Relaxed structures from a DFT study of the reaction MoF6 → MoF5* + F* (dissociative adsorption) on bare W(110)

They can include metastable forms and reference structures, such as a clean host or a free molecule. Learned potentials proposed many of the starting structures, and made any amorphous part.

A slab (F6MoW64), relaxed in r2SCAN+rVV10 with the first 32 atoms held:
71
Lattice="10.9511 0 0 -3.6504 10.3248 0 0 0 25" pbc="T T F"
W 0.913 1.291 6
W 3.65 1.291 6
W 6.388 1.291 6
W 9.126 1.291 6
W 0 3.872 6
W 2.738 3.872 6
W 5.475 3.872 6
W 8.213 3.872 6
W -0.913 6.453 6
W 1.825 6.453 6
W 4.563 6.453 6
W 7.301 6.453 6
W -1.825 9.034 6
W 0.913 9.034 6
W 3.65 9.034 6
W 6.388 9.034 6
W 0 0 8.235
W 2.738 0 8.235
W 5.476 0 8.235
W 8.213 0 8.235
W -0.913 2.581 8.235
W 1.825 2.581 8.235
W 4.563 2.581 8.235
W 7.301 2.581 8.235
W -1.825 5.162 8.235
W 0.913 5.162 8.235
W 3.65 5.162 8.235
W 6.388 5.162 8.235
W -2.738 7.744 8.235
W 0 7.744 8.235
W 2.738 7.744 8.235
W 5.475 7.744 8.235
W -1.856 9.001 10.446
W 0.908 1.286 10.477
W 3.661 1.297 10.471
W 6.371 1.301 10.485
W 9.13 1.287 10.475
W 0.015 3.862 10.496
W 2.745 3.866 10.511
W 5.478 3.89 10.463
W 8.225 3.872 10.473
W -0.908 6.439 10.476
W 1.829 6.439 10.49
W 7.304 6.441 10.485
W 4.566 6.463 10.472
W 0.904 9.033 10.454
W 6.386 9.035 10.489
W 3.629 9.054 10.474
W 8.203 0.006 12.626
W 7.34 2.603 12.615
W 10.045 2.553 12.634
W -1.797 5.178 12.639
W 6.393 5.183 12.609
W 0.011 7.746 12.612
W 5.421 7.731 12.601
W 2.715 7.81 12.596
W -0.889 10.315 12.57
W 1.811 2.508 12.735
W 4.614 2.653 12.679
W 0.901 5.18 12.701
W 3.676 5.182 12.683
W -2.707 7.732 12.679
W 7.251 10.306 12.675
W 5.476 0.005 12.778
F 2.332 5.132 14.294
F 7.698 8.982 14.288
Mo 3.473 1.05 14.733
F 4.611 2.714 14.765
F 5.257 0.118 14.918
F 1.964 2.397 14.871
F -1.086 10.103 15.752

A slab (F6MoW64), relaxed in r2SCAN+rVV10 with the first 32 atoms held:
71
Lattice="10.9511 0 0 -3.6504 10.3248 0 0 0 25" pbc="T T F"
W 0.913 1.291 6
W 3.65 1.291 6
W 6.388 1.291 6
W 9.126 1.291 6
W 0 3.872 6
W 2.738 3.872 6
W 5.475 3.872 6
W 8.213 3.872 6
W -0.913 6.453 6
W 1.825 6.453 6
W 4.563 6.453 6
W 7.301 6.453 6
W -1.825 9.034 6
W 0.913 9.034 6
W 3.65 9.034 6
W 6.388 9.034 6
W 0 0 8.235
W 2.738 0 8.235
W 5.476 0 8.235
W 8.213 0 8.235
W -0.913 2.581 8.235
W 1.825 2.581 8.235
W 4.563 2.581 8.235
W 7.301 2.581 8.235
W -1.825 5.162 8.235
W 0.913 5.162 8.235
W 3.65 5.162 8.235
W 6.388 5.162 8.235
W -2.738 7.744 8.235
W 0 7.744 8.235
W 2.738 7.744 8.235
W 5.475 7.744 8.235
W 0.911 1.291 10.467
W 3.66 1.282 10.485
W 6.375 1.3 10.502
W 9.114 1.3 10.478
W 0.003 3.872 10.473
W 2.751 3.863 10.476
W 5.487 3.866 10.485
W 8.22 3.878 10.468
W 1.826 6.45 10.473
W -0.912 6.453 10.48
W 4.562 6.454 10.467
W 7.3 6.456 10.479
W -1.828 9.034 10.479
W 0.909 9.026 10.468
W 3.638 9.042 10.478
W 6.386 9.036 10.474
W 10.947 0.001 12.638
W -0.903 2.587 12.622
W 1.811 2.572 12.622
W -1.816 5.173 12.632
W 0.917 5.159 12.636
W 3.655 5.179 12.623
W 6.4 5.189 12.616
W -0.006 7.731 12.631
W 2.736 7.733 12.622
W 5.473 7.747 12.638
W 8.21 7.746 12.643
W -0.934 10.305 12.616
W 4.587 10.308 12.607
W 4.524 2.609 12.719
W 7.324 2.592 12.722
W 1.823 10.299 12.722
F 5.644 0.208 14.81
F 7.162 2.355 14.809
F 4.638 2.528 14.815
Mo 5.84 1.679 16.161
F 7.173 0.731 17.001
F 4.412 1.026 17.126
F 5.975 3.251 17.112

A slab (F6MoW64, net moment 1.8 μB), relaxed in r2SCAN+rVV10 with the first 32 atoms held:
71
Lattice="10.9511 0 0 -3.6504 10.3248 0 0 0 25" pbc="T T F"
W 0.913 1.291 6
W 3.65 1.291 6
W 6.388 1.291 6
W 9.126 1.291 6
W 0 3.872 6
W 2.738 3.872 6
W 5.475 3.872 6
W 8.213 3.872 6
W -0.913 6.453 6
W 1.825 6.453 6
W 4.563 6.453 6
W 7.301 6.453 6
W -1.825 9.034 6
W 0.913 9.034 6
W 3.65 9.034 6
W 6.388 9.034 6
W 0 0 8.235
W 2.738 0 8.235
W 5.476 0 8.235
W 8.213 0 8.235
W -0.913 2.581 8.235
W 1.825 2.581 8.235
W 4.563 2.581 8.235
W 7.301 2.581 8.235
W -1.825 5.162 8.235
W 0.913 5.162 8.235
W 3.65 5.162 8.235
W 6.388 5.162 8.235
W -2.738 7.744 8.235
W 0 7.744 8.235
W 2.738 7.744 8.235
W 5.475 7.744 8.235
W 0.911 1.291 10.467
W 3.663 1.279 10.487
W 6.375 1.3 10.498
W 9.11 1.302 10.479
W 0.005 3.871 10.472
W 2.754 3.861 10.477
W 5.491 3.863 10.488
W 8.221 3.878 10.467
W 1.828 6.448 10.472
W -0.912 6.452 10.478
W 4.562 6.454 10.467
W 7.3 6.458 10.478
W -1.83 9.034 10.478
W 0.91 9.026 10.467
W 3.634 9.046 10.479
W 6.383 9.038 10.474
W 10.943 0.002 12.635
W -0.901 2.592 12.619
W 1.816 2.569 12.622
W -1.811 5.178 12.625
W 0.921 5.156 12.635
W 3.658 5.175 12.622
W 6.403 5.199 12.611
W -0.01 7.725 12.625
W 2.731 7.729 12.619
W 8.207 7.748 12.641
W 5.471 7.75 12.635
W -0.943 10.299 12.611
W 4.57 10.319 12.61
W 4.536 2.601 12.724
W 7.334 2.601 12.745
W 1.818 10.287 12.745
F 5.438 0.064 14.779
F 4.648 2.522 14.808
F 7.229 2.589 14.778
Mo 5.906 1.629 16.117
F 7.377 0.585 16.476
F 4.528 0.988 17.185
F 6.054 3.137 17.193

A slab (F6MoW64), relaxed in r2SCAN+rVV10 with the first 32 atoms held:
71
Lattice="10.9511 0 0 -3.6504 10.3248 0 0 0 25" pbc="T T F"
W 0.913 1.291 6
W 3.65 1.291 6
W 6.388 1.291 6
W 9.126 1.291 6
W 0 3.872 6
W 2.738 3.872 6
W 5.476 3.872 6
W 8.213 3.872 6
W -0.913 6.453 6
W 1.825 6.453 6
W 4.563 6.453 6
W 7.301 6.453 6
W -1.825 9.034 6
W 0.913 9.034 6
W 3.65 9.034 6
W 6.388 9.034 6
W 0 0 8.235
W 2.738 0 8.235
W 5.476 0 8.235
W 8.213 0 8.235
W -0.913 2.581 8.235
W 1.825 2.581 8.235
W 4.563 2.581 8.235
W 7.301 2.581 8.235
W -1.825 5.162 8.235
W 0.913 5.162 8.235
W 3.65 5.162 8.235
W 6.388 5.162 8.235
W -2.738 7.744 8.235
W 0 7.744 8.235
W 2.738 7.744 8.235
W 5.476 7.744 8.235
W 0.911 1.291 10.466
W 3.66 1.282 10.486
W 6.375 1.3 10.502
W 9.114 1.3 10.478
W 0.004 3.872 10.473
W 2.751 3.863 10.476
W 5.487 3.866 10.486
W 8.22 3.878 10.468
W 1.826 6.45 10.473
W -0.912 6.453 10.48
W 4.562 6.455 10.466
W 7.3 6.456 10.479
W -1.829 9.034 10.479
W 0.909 9.026 10.468
W 3.638 9.042 10.478
W 6.386 9.036 10.474
W 10.947 0.001 12.638
W -0.904 2.587 12.622
W 1.811 2.571 12.622
W -1.816 5.172 12.631
W 0.917 5.159 12.636
W 3.655 5.179 12.622
W 6.4 5.189 12.615
W -0.006 7.731 12.631
W 2.735 7.733 12.622
W 5.473 7.747 12.638
W 8.21 7.746 12.643
W -0.934 10.304 12.615
W 4.586 10.308 12.608
W 4.524 2.609 12.719
W 7.325 2.592 12.722
W 1.823 10.299 12.722
F 5.646 0.206 14.809
F 7.161 2.353 14.81
F 4.64 2.528 14.815
Mo 5.839 1.678 16.162
F 7.179 0.737 16.999
F 4.404 1.022 17.111
F 5.983 3.241 17.128

A slab (F6MoW64, net moment 1.8 μB), relaxed in r2SCAN+rVV10 with the first 32 atoms held:
71
Lattice="10.9511 0 0 -3.6504 10.3248 0 0 0 25" pbc="T T F"
W 0.913 1.291 6
W 3.65 1.291 6
W 6.388 1.291 6
W 9.126 1.291 6
W 0 3.872 6
W 2.738 3.872 6
W 5.476 3.872 6
W 8.213 3.872 6
W -0.913 6.453 6
W 1.825 6.453 6
W 4.563 6.453 6
W 7.301 6.453 6
W -1.825 9.034 6
W 0.913 9.034 6
W 3.65 9.034 6
W 6.388 9.034 6
W 0 0 8.235
W 2.738 0 8.235
W 5.476 0 8.235
W 8.213 0 8.235
W -0.913 2.581 8.235
W 1.825 2.581 8.235
W 4.563 2.581 8.235
W 7.301 2.581 8.235
W -1.825 5.162 8.235
W 0.913 5.162 8.235
W 3.65 5.162 8.235
W 6.388 5.162 8.235
W -2.738 7.744 8.235
W 0 7.744 8.235
W 2.738 7.744 8.235
W 5.476 7.744 8.235
W 0.911 1.291 10.466
W 3.664 1.279 10.487
W 6.374 1.3 10.497
W 9.109 1.302 10.479
W 0.005 3.871 10.472
W 2.754 3.86 10.476
W 5.491 3.863 10.487
W 8.221 3.877 10.467
W 1.828 6.448 10.472
W -0.912 6.452 10.478
W 4.562 6.454 10.466
W 7.299 6.458 10.477
W -1.831 9.034 10.477
W 0.91 9.026 10.467
W 3.634 9.046 10.479
W 6.383 9.038 10.473
W 10.943 0.002 12.635
W -0.901 2.592 12.619
W 1.817 2.569 12.622
W -1.81 5.179 12.624
W 0.922 5.156 12.634
W 3.659 5.175 12.622
W 6.403 5.2 12.61
W -0.011 7.724 12.624
W 2.731 7.729 12.619
W 8.207 7.748 12.641
W 5.471 7.75 12.635
W -0.944 10.298 12.61
W 4.569 10.32 12.61
W 4.536 2.6 12.726
W 7.335 2.601 12.744
W 1.817 10.286 12.744
F 5.436 0.055 14.775
F 4.653 2.517 14.811
F 7.234 2.606 14.776
Mo 5.922 1.621 16.11
F 7.402 0.577 16.437
F 4.559 0.973 17.193
F 6.082 3.123 17.193

A slab (F6MoW64), relaxed in r2SCAN+rVV10 with the first 32 atoms held:
71
Lattice="10.9511 0 0 -3.6504 10.3248 0 0 0 25" pbc="T T F"
W 0.913 1.291 6
W 3.65 1.291 6
W 6.388 1.291 6
W 9.126 1.291 6
W 0 3.872 6
W 2.738 3.872 6
W 5.475 3.872 6
W 8.213 3.872 6
W -0.913 6.453 6
W 1.825 6.453 6
W 4.563 6.453 6
W 7.301 6.453 6
W -1.825 9.034 6
W 0.913 9.034 6
W 3.65 9.034 6
W 6.388 9.034 6
W 0 0 8.235
W 2.738 0 8.235
W 5.476 0 8.235
W 8.213 0 8.235
W -0.913 2.581 8.235
W 1.825 2.581 8.235
W 4.563 2.581 8.235
W 7.301 2.581 8.235
W -1.825 5.162 8.235
W 0.913 5.162 8.235
W 3.65 5.162 8.235
W 6.388 5.162 8.235
W -2.738 7.744 8.235
W 0 7.744 8.235
W 2.738 7.744 8.235
W 5.475 7.744 8.235
W 0.896 1.293 10.463
W 3.631 1.257 10.46
W 6.375 1.296 10.487
W 9.102 1.307 10.482
W 0 3.871 10.471
W 2.753 3.853 10.479
W 5.478 3.872 10.477
W 8.2 3.89 10.483
W -0.89 6.448 10.474
W 1.849 6.433 10.479
W 4.585 6.439 10.482
W 7.321 6.478 10.454
W -1.823 9.033 10.491
W 0.924 9.019 10.49
W 3.653 9.033 10.47
W 6.382 9.051 10.467
W -0.001 0.006 12.632
W 2.668 0.015 12.618
W 8.193 0.008 12.628
W 1.778 2.562 12.612
W 10.028 2.582 12.627
W -1.767 5.181 12.618
W 0.931 5.17 12.627
W 2.794 7.689 12.626
W -2.73 7.762 12.594
W 5.477 7.8 12.617
W 1.87 10.249 12.633
W 4.507 2.502 12.669
W 6.463 5.244 12.693
W 0.029 7.693 12.666
W 7.27 2.615 12.756
W 3.69 5.116 12.769
F 0.292 9.557 14.113
Mo 5.478 3.847 14.705
F 4.372 2.163 14.781
F 6.605 5.509 14.814
F 7.136 2.677 14.854
F 3.824 5.019 14.865
F 5.473 3.83 16.613

A slab (F6MoW64), relaxed in r2SCAN+rVV10 with the first 32 atoms held:
71
Lattice="10.9511 0 0 -3.6504 10.3248 0 0 0 25" pbc="T T F"
W 0.913 1.291 6
W 3.65 1.291 6
W 6.388 1.291 6
W 9.126 1.291 6
W 0 3.872 6
W 2.738 3.872 6
W 5.475 3.872 6
W 8.213 3.872 6
W -0.913 6.453 6
W 1.825 6.453 6
W 4.563 6.453 6
W 7.301 6.453 6
W -1.825 9.034 6
W 0.913 9.034 6
W 3.65 9.034 6
W 6.388 9.034 6
W 0 0 8.235
W 2.738 0 8.235
W 5.476 0 8.235
W 8.213 0 8.235
W -0.913 2.581 8.235
W 1.825 2.581 8.235
W 4.563 2.581 8.235
W 7.301 2.581 8.235
W -1.825 5.162 8.235
W 0.913 5.162 8.235
W 3.65 5.162 8.235
W 6.388 5.162 8.235
W -2.738 7.744 8.235
W 0 7.744 8.235
W 2.738 7.744 8.235
W 5.475 7.744 8.235
W 0.9 1.288 10.47
W 3.634 1.257 10.466
W 6.374 1.297 10.489
W 9.101 1.306 10.484
W 0 3.869 10.471
W 2.751 3.855 10.473
W 5.478 3.875 10.473
W 8.2 3.889 10.485
W -0.894 6.449 10.475
W 1.852 6.435 10.472
W 4.585 6.442 10.48
W 7.319 6.478 10.452
W -1.83 9.037 10.486
W 0.919 9.023 10.487
W 3.647 9.04 10.471
W 6.378 9.052 10.469
W 0.004 0.007 12.636
W 8.186 0.016 12.631
W 1.777 2.567 12.613
W 10.025 2.579 12.631
W 0.934 5.15 12.624
W -1.776 5.171 12.621
W 0.016 7.669 12.623
W 2.756 7.709 12.62
W -2.728 7.766 12.591
W 5.47 7.806 12.613
W 2.689 0.008 12.65
W 4.513 2.531 12.659
W 6.458 5.253 12.688
W 1.842 10.245 12.661
W 7.272 2.615 12.758
W 3.684 5.132 12.756
F 0.389 9.978 14.228
Mo 5.472 3.878 14.703
F 4.319 2.239 14.771
F 6.634 5.516 14.809
F 7.129 2.703 14.855
F 3.815 5.044 14.855
F 5.462 3.868 16.612

A slab (F6MoW64, net moment 1.2 μB), relaxed in r2SCAN+rVV10 with the first 32 atoms held:
71
Lattice="10.9511 0 0 -3.6504 10.3248 0 0 0 25" pbc="T T F"
W 0.913 1.291 6
W 3.65 1.291 6
W 6.388 1.291 6
W 9.126 1.291 6
W 0 3.872 6
W 2.738 3.872 6
W 5.475 3.872 6
W 8.213 3.872 6
W -0.913 6.453 6
W 1.825 6.453 6
W 4.563 6.453 6
W 7.301 6.453 6
W -1.825 9.034 6
W 0.913 9.034 6
W 3.65 9.034 6
W 6.388 9.034 6
W 0 0 8.235
W 2.738 0 8.235
W 5.476 0 8.235
W 8.213 0 8.235
W -0.913 2.581 8.235
W 1.825 2.581 8.235
W 4.563 2.581 8.235
W 7.301 2.581 8.235
W -1.825 5.162 8.235
W 0.913 5.162 8.235
W 3.65 5.162 8.235
W 6.388 5.162 8.235
W -2.738 7.744 8.235
W 0 7.744 8.235
W 2.738 7.744 8.235
W 5.475 7.744 8.235
W 0.897 1.293 10.461
W 3.633 1.261 10.467
W 6.374 1.295 10.487
W 9.102 1.306 10.482
W 0 3.871 10.47
W 2.752 3.853 10.478
W 5.478 3.872 10.479
W 8.199 3.889 10.482
W -0.892 6.448 10.472
W 1.848 6.434 10.48
W 4.584 6.44 10.481
W 7.319 6.474 10.459
W -1.823 9.033 10.491
W 0.922 9.02 10.49
W 3.653 9.033 10.468
W 6.383 9.049 10.467
W 0.001 0.004 12.631
W 2.666 0.012 12.619
W 8.196 0.006 12.626
W 1.779 2.562 12.613
W 10.029 2.58 12.625
W -1.77 5.18 12.617
W 0.928 5.173 12.626
W 2.791 7.691 12.623
W -2.729 7.763 12.594
W 5.476 7.798 12.617
W 1.873 10.253 12.633
W 4.508 2.507 12.679
W 6.46 5.239 12.701
W 0.029 7.696 12.666
W 7.279 2.61 12.76
W 3.68 5.123 12.773
F 0.285 9.549 14.113
F 4.361 2.132 14.763
F 7.159 2.651 14.838
Mo 5.476 3.846 14.755
F 3.798 5.049 14.849
F 6.605 5.543 14.793
F 5.472 3.829 16.651

A slab (F6MoW64), relaxed in r2SCAN+rVV10 with the first 32 atoms held:
71
Lattice="10.9511 0 0 -3.6504 10.3248 0 0 0 25" pbc="T T F"
W 0.913 1.291 6
W 3.65 1.291 6
W 6.388 1.291 6
W 9.126 1.291 6
W 0 3.872 6
W 2.738 3.872 6
W 5.476 3.872 6
W 8.213 3.872 6
W -0.913 6.453 6
W 1.825 6.453 6
W 4.563 6.453 6
W 7.301 6.453 6
W -1.825 9.034 6
W 0.913 9.034 6
W 3.65 9.034 6
W 6.388 9.034 6
W 0 0 8.235
W 2.738 0 8.235
W 5.476 0 8.235
W 8.213 0 8.235
W -0.913 2.581 8.235
W 1.825 2.581 8.235
W 4.563 2.581 8.235
W 7.301 2.581 8.235
W -1.825 5.162 8.235
W 0.913 5.162 8.235
W 3.65 5.162 8.235
W 6.388 5.162 8.235
W -2.738 7.744 8.235
W 0 7.744 8.235
W 2.738 7.744 8.235
W 5.476 7.744 8.235
W 7.322 6.481 10.446
W 0.897 1.283 10.466
W 3.622 1.268 10.454
W 6.362 1.302 10.483
W 9.099 1.307 10.483
W 0.012 3.869 10.49
W 2.75 3.858 10.513
W 5.478 3.869 10.471
W 8.197 3.89 10.471
W -0.885 6.447 10.469
W 1.846 6.437 10.492
W 4.589 6.45 10.475
W -1.822 9.031 10.48
W 0.919 9.019 10.47
W 3.65 9.038 10.473
W 6.381 9.047 10.471
W 8.198 0.003 12.631
W 10.935 0.005 12.627
W 9.973 2.566 12.601
W -1.768 5.166 12.608
W 0.031 7.713 12.64
W 2.747 7.744 12.628
W -2.708 7.765 12.594
W 5.475 7.807 12.61
W -0.941 10.31 12.598
W 1.814 10.265 12.616
W 1.785 2.532 12.68
W 4.504 2.487 12.689
W 0.897 5.166 12.694
W 3.762 5.188 12.732
W 6.467 5.253 12.677
W 7.249 2.611 12.761
F 1.44 3.846 14.273
Mo 5.468 3.885 14.698
F 4.262 2.277 14.802
F 3.817 5.082 14.82
F 6.654 5.506 14.799
F 7.111 2.698 14.863
F 5.449 3.897 16.605

A slab (F6MoW64, net moment 1.1 μB), relaxed in r2SCAN+rVV10 with the first 32 atoms held:
71
Lattice="10.9511 0 0 -3.6504 10.3248 0 0 0 25" pbc="T T F"
W 0.913 1.291 6
W 3.65 1.291 6
W 6.388 1.291 6
W 9.126 1.291 6
W 0 3.872 6
W 2.738 3.872 6
W 5.476 3.872 6
W 8.213 3.872 6
W -0.913 6.453 6
W 1.825 6.453 6
W 4.563 6.453 6
W 7.301 6.453 6
W -1.825 9.034 6
W 0.913 9.034 6
W 3.65 9.034 6
W 6.388 9.034 6
W 0 0 8.235
W 2.738 0 8.235
W 5.476 0 8.235
W 8.213 0 8.235
W -0.913 2.581 8.235
W 1.825 2.581 8.235
W 4.563 2.581 8.235
W 7.301 2.581 8.235
W -1.825 5.162 8.235
W 0.913 5.162 8.235
W 3.65 5.162 8.235
W 6.388 5.162 8.235
W -2.738 7.744 8.235
W 0 7.744 8.235
W 2.738 7.744 8.235
W 5.476 7.744 8.235
W 0.898 1.282 10.465
W 3.624 1.271 10.46
W 6.362 1.302 10.48
W 9.099 1.307 10.482
W 0.013 3.869 10.489
W 2.749 3.858 10.512
W 5.478 3.869 10.472
W 8.198 3.89 10.47
W -0.886 6.447 10.468
W 1.846 6.437 10.491
W 4.589 6.45 10.473
W 7.32 6.478 10.451
W -1.822 9.031 10.481
W 0.918 9.02 10.469
W 3.65 9.038 10.472
W 6.381 9.047 10.47
W 8.202 0.002 12.629
W 10.937 0.005 12.627
W 9.975 2.562 12.598
W -1.77 5.164 12.606
W 0.031 7.713 12.639
W 2.744 7.745 12.626
W -2.707 7.767 12.594
W 5.476 7.804 12.61
W -0.942 10.308 12.598
W 1.814 10.268 12.615
W 1.786 2.533 12.682
W 4.51 2.492 12.696
W 0.895 5.169 12.691
W 3.757 5.193 12.735
W 6.462 5.248 12.684
W 7.256 2.605 12.765
F 1.444 3.852 14.269
Mo 5.47 3.886 14.745
F 4.238 2.259 14.781
F 7.143 2.679 14.846
F 3.795 5.107 14.802
F 6.68 5.526 14.778
F 5.449 3.895 16.64
